Relaxed structures: P4/nmm LaSF(001) on R-3m KYS2(0001)

5 cells of LaSF(001) on 6 of KYS2(0001), with [100] along [11-20]; the film is strained by +3.6% and −0.3% in the plane and −1.7% along its normal. The learned potential PET-MAD placed the film on the substrate, for up to three pairs of terminations. DFT then relaxed up to 6 Å on each side of the interface, with the rest of the substrate held and the rest of the film rigid, and the same atoms of each slab alone.

The interface (30 F, 18 K, 30 La, 66 S and 18 Y atoms), relaxed in r2SCAN+rVV10:
162
Lattice="-2.0133 3.4871 0 -18.1194 -10.4613 0 0 0 57.6" pbc="T T F"
K -16.133 -6.991 7.297
K -10.093 -3.504 7.297
K -4.053 -0.017 7.297
S -14.102 -8.141 9.135
S -8.062 -4.654 9.135
S -2.022 -1.166 9.135
S -18.114 -8.132 9.173
S -12.075 -4.645 9.173
S -6.035 -1.158 9.173
Y -14.078 -5.805 10.613
Y -8.038 -2.318 10.613
Y -1.998 1.169 10.613
Y -16.128 -9.311 10.661
Y -10.088 -5.824 10.661
Y -4.048 -2.337 10.661
S -16.091 -6.964 12.126
S -12.096 -6.982 12.127
S -10.052 -3.477 12.126
S -6.056 -3.495 12.127
S -4.012 0.01 12.126
S -0.016 -0.008 12.127
K -18.119 -8.136 14.257
K -14.093 -8.137 14.257
K -12.08 -4.649 14.257
K -8.053 -4.649 14.257
K -6.04 -1.162 14.257
K -2.013 -1.162 14.257
S -16.106 -9.299 16.408
S -14.093 -5.812 16.408
S -10.066 -5.812 16.408
S -8.053 -2.325 16.408
S -4.027 -2.325 16.408
S -2.013 1.162 16.408
Y -16.106 -6.974 17.894
Y -12.08 -6.974 17.894
Y -10.066 -3.487 17.894
Y -6.04 -3.487 17.894
Y -4.027 0 17.894
Y 0 0 17.894
S -18.119 -8.136 19.379
S -14.093 -8.137 19.379
S -12.08 -4.649 19.379
S -8.053 -4.649 19.379
S -6.04 -1.162 19.379
S -2.013 -1.162 19.379
K -16.106 -9.299 21.53
K -14.093 -5.812 21.53
K -10.066 -5.812 21.53
K -8.053 -2.325 21.53
K -4.027 -2.325 21.53
K -2.013 1.162 21.53
S -18.112 -10.454 23.663
S -16.121 -6.98 23.662
S -12.059 -6.955 23.68
S -10.082 -3.489 23.675
S -6.031 -3.476 23.669
S -4.045 -0.006 23.664
Y -14.078 -8.124 25.142
Y -2.004 -1.152 25.147
Y -18.146 -8.149 25.185
Y -12.096 -4.65 25.212
Y -8.041 -4.635 25.159
Y -6.065 -1.17 25.19
S -16.107 -9.296 26.636
S -14.108 -5.816 26.615
S -8.064 -2.325 26.623
S -4.026 -2.315 26.646
S -2.033 1.155 26.614
S -10.054 -5.791 26.673
K -16.097 -6.964 28.525
K -10.041 -3.443 28.599
K -4.041 0.01 28.56
S -15.996 -6.62 31.714
S -12.329 -4.515 31.729
S -8.78 -2.463 31.691
S -5.093 -0.332 31.694
S -1.51 1.733 31.753
La -16.817 -9.427 32.649
La -13.146 -7.306 32.622
La -5.931 -3.141 32.586
La -9.552 -5.236 32.69
La -2.285 -1.038 32.683
F -17.797 -7.667 34.146
F -14.174 -5.575 34.126
F -6.933 -1.395 34.098
F -14.979 -8.362 34.174
F -11.367 -6.281 34.196
F -7.719 -4.174 34.175
F -10.544 -3.482 34.179
F -4.127 -2.099 34.171
F -0.483 0.004 34.207
F -3.318 0.691 34.171
La -15.988 -6.621 35.761
La -12.368 -4.533 35.778
La -8.735 -2.435 35.769
La -5.125 -0.351 35.765
La -1.492 1.746 35.781
S -16.795 -9.413 36.53
S -13.171 -7.321 36.53
S -9.547 -5.229 36.53
S -5.923 -3.136 36.53
S -2.299 -1.044 36.53
S -15.989 -6.624 38.631
S -12.365 -4.531 38.631
S -8.741 -2.439 38.631
S -5.117 -0.347 38.631
S -1.493 1.745 38.631
La -16.796 -9.414 39.422
La -13.172 -7.322 39.422
La -9.548 -5.229 39.422
La -5.924 -3.137 39.422
La -2.3 -1.045 39.422
F -14.984 -8.368 41.001
F -17.803 -7.67 40.975
F -11.36 -6.276 41.001
F -14.179 -5.578 40.975
F -7.737 -4.184 41.001
F -10.555 -3.485 40.975
F -4.113 -2.091 41.001
F -6.931 -1.393 40.975
F -0.489 0.001 41.001
F -3.307 0.699 40.975
La -15.99 -6.623 42.552
La -12.366 -4.531 42.552
La -8.742 -2.438 42.552
La -5.118 -0.346 42.552
La -1.494 1.746 42.552
S -16.795 -9.413 43.344
S -13.171 -7.321 43.344
S -9.547 -5.229 43.344
S -5.923 -3.136 43.344
S -2.299 -1.044 43.344
S -15.989 -6.624 45.444
S -12.365 -4.531 45.444
S -8.741 -2.439 45.444
S -5.117 -0.347 45.444
S -1.493 1.745 45.444
La -16.8 -9.417 46.234
La -13.177 -7.325 46.234
La -9.553 -5.232 46.234
La -5.929 -3.14 46.234
La -2.305 -1.048 46.234
F -14.982 -8.373 47.83
F -17.798 -7.672 47.794
F -11.358 -6.28 47.83
F -14.174 -5.58 47.794
F -7.735 -4.188 47.83
F -10.55 -3.488 47.794
F -4.111 -2.096 47.83
F -6.926 -1.395 47.794
F -0.487 -0.004 47.83
F -3.302 0.697 47.794
La -15.99 -6.63 49.392
La -12.366 -4.537 49.392
La -8.743 -2.445 49.392
La -5.119 -0.353 49.392
La -1.495 1.739 49.392
S -16.794 -9.414 50.261
S -13.171 -7.321 50.261
S -9.547 -5.229 50.261
S -5.923 -3.137 50.261
S -2.299 -1.045 50.261

The strained slab of P4/nmm LaSF(001) alone (30 F, 30 La and 30 S atoms), relaxed in r2SCAN+rVV10:
90
Lattice="-2.0133 3.4871 0 -18.1194 -10.4613 0 0 0 32" pbc="T T F"
S -15.994 -6.614 6.756
S -12.37 -4.522 6.756
S -8.746 -2.43 6.756
S -5.122 -0.337 6.756
S -1.498 1.755 6.756
La -16.8 -9.404 7.62
La -13.176 -7.312 7.62
La -9.552 -5.22 7.62
La -5.928 -3.128 7.62
La -2.304 -1.035 7.62
F -14.987 -8.359 9.209
F -17.806 -7.66 9.164
F -11.363 -6.266 9.209
F -14.182 -5.568 9.164
F -7.739 -4.174 9.209
F -10.558 -3.476 9.164
F -4.115 -2.082 9.209
F -6.934 -1.384 9.164
F -0.491 0.01 9.209
F -3.31 0.708 9.164
La -15.994 -6.615 10.744
La -12.37 -4.523 10.744
La -8.746 -2.43 10.744
La -5.122 -0.338 10.744
La -1.498 1.754 10.744
S -16.799 -9.404 11.543
S -13.176 -7.312 11.543
S -9.552 -5.22 11.543
S -5.928 -3.127 11.543
S -2.304 -1.035 11.543
S -15.993 -6.615 13.644
S -12.37 -4.522 13.644
S -8.746 -2.43 13.644
S -5.122 -0.338 13.644
S -1.498 1.754 13.644
La -16.801 -9.405 14.435
La -13.177 -7.313 14.435
La -9.553 -5.22 14.435
La -5.929 -3.128 14.435
La -2.305 -1.036 14.435
F -14.989 -8.359 16.014
F -17.807 -7.661 15.987
F -11.365 -6.267 16.014
F -14.183 -5.569 15.987
F -7.741 -4.175 16.014
F -10.559 -3.476 15.987
F -4.117 -2.082 16.014
F -6.936 -1.384 15.987
F -0.493 0.01 16.014
F -3.312 0.708 15.987
La -15.994 -6.614 17.564
La -12.37 -4.522 17.564
La -8.746 -2.429 17.564
La -5.123 -0.337 17.564
La -1.499 1.755 17.564
S -16.799 -9.404 18.356
S -13.176 -7.312 18.356
S -9.552 -5.22 18.356
S -5.928 -3.127 18.356
S -2.304 -1.035 18.356
S -15.993 -6.615 20.457
S -12.37 -4.522 20.457
S -8.746 -2.43 20.457
S -5.122 -0.338 20.457
S -1.498 1.754 20.457
La -16.805 -9.408 21.247
La -13.181 -7.316 21.247
La -9.557 -5.223 21.247
La -5.933 -3.131 21.247
La -2.309 -1.039 21.247
F -14.987 -8.364 22.843
F -17.802 -7.663 22.806
F -11.363 -6.271 22.843
F -14.179 -5.571 22.806
F -7.739 -4.179 22.843
F -10.555 -3.479 22.806
F -4.115 -2.087 22.843
F -6.931 -1.386 22.806
F -0.491 0.005 22.843
F -3.307 0.706 22.806
La -15.995 -6.621 24.405
La -12.371 -4.528 24.405
La -8.747 -2.436 24.405
La -5.123 -0.344 24.405
La -1.499 1.748 24.405
S -16.799 -9.405 25.273
S -13.175 -7.312 25.273
S -9.551 -5.22 25.273
S -5.927 -3.128 25.273
S -2.304 -1.036 25.273
